Relaxed structures: R3m InSe(0001) on Pmc21 AlInN2(110) [wurtzite (10-10)]

8 cells of InSe(0001) on 3 of AlInN2(110), with [10-10] along [1-10]; the film is strained by +0.1% and −4.8% in the plane and +1.7% along its normal. The learned potential PET-MAD placed the film on the substrate, for up to three pairs of terminations. DFT then relaxed up to 6 Å on each side of the interface, with the rest of the substrate held and the rest of the film rigid, and the same atoms of each slab alone.

The strained slab of R3m InSe(0001) alone (48 In and 48 Se atoms), relaxed in r2SCAN+rVV10:
96
Lattice="0 6.6342 0 -16.1045 0 0 0 0 35.84" pbc="T T F"
Se -14.316 1.686 6.637
Se -10.29 1.685 6.636
Se -6.264 1.686 6.635
Se -2.238 1.685 6.636
Se -12.303 5.003 6.636
Se -8.276 5.002 6.637
Se -4.252 5.002 6.636
Se -0.225 5.002 6.636
In -12.304 0.625 7.956
In -8.277 0.625 7.956
In -4.252 0.625 7.956
In -0.225 0.625 7.956
In -14.317 3.943 7.957
In -10.29 3.942 7.956
In -6.264 3.94 7.957
In -2.238 3.942 7.957
In -12.308 0.622 10.74
In -8.282 0.623 10.74
In -4.256 0.622 10.74
In -0.23 0.623 10.74
In -14.321 3.94 10.74
In -10.295 3.94 10.74
In -6.269 3.939 10.741
In -2.243 3.939 10.74
Se -14.322 1.683 12.057
Se -10.295 1.683 12.057
Se -6.269 1.683 12.057
Se -2.243 1.683 12.057
Se -12.309 5 12.057
Se -8.282 5 12.057
Se -4.256 5 12.057
Se -0.23 5 12.057
Se -12.306 2.784 15.205
Se -8.28 2.784 15.205
Se -4.254 2.784 15.205
Se -0.228 2.784 15.205
Se -14.319 6.101 15.205
Se -10.293 6.101 15.205
Se -6.267 6.101 15.205
Se -2.241 6.101 15.205
In -14.319 1.723 16.526
In -10.293 1.723 16.526
In -6.267 1.723 16.526
In -2.241 1.723 16.526
In -12.306 5.04 16.526
In -8.28 5.04 16.526
In -4.254 5.04 16.526
In -0.228 5.04 16.526
In -14.322 1.726 19.311
In -10.296 1.726 19.311
In -6.269 1.726 19.311
In -2.243 1.726 19.311
In -12.309 5.043 19.311
In -8.283 5.043 19.311
In -4.256 5.043 19.311
In -0.23 5.043 19.311
Se -12.309 2.788 20.631
Se -8.282 2.788 20.631
Se -4.256 2.788 20.631
Se -0.23 2.788 20.631
Se -14.322 6.106 20.631
Se -10.295 6.106 20.631
Se -6.269 6.106 20.631
Se -2.243 6.106 20.631
Se -12.306 0.573 23.779
Se -8.28 0.573 23.779
Se -4.254 0.573 23.779
Se -0.228 0.573 23.779
Se -14.319 3.89 23.779
Se -10.293 3.89 23.779
Se -6.267 3.89 23.779
Se -2.241 3.89 23.779
In -12.306 2.829 25.099
In -8.28 2.829 25.099
In -4.254 2.829 25.099
In -0.228 2.829 25.099
In -14.319 6.146 25.099
In -10.293 6.146 25.099
In -6.267 6.146 25.099
In -2.241 6.146 25.099
In -12.302 2.828 27.886
In -8.276 2.828 27.886
In -4.25 2.828 27.886
In -0.224 2.828 27.886
In -14.315 6.145 27.886
In -10.289 6.145 27.886
In -6.263 6.145 27.886
In -2.237 6.145 27.886
Se -12.301 0.569 29.205
Se -8.275 0.569 29.205
Se -4.249 0.569 29.205
Se -0.223 0.569 29.205
Se -14.314 3.886 29.205
Se -10.288 3.886 29.205
Se -6.262 3.886 29.205
Se -2.236 3.886 29.205
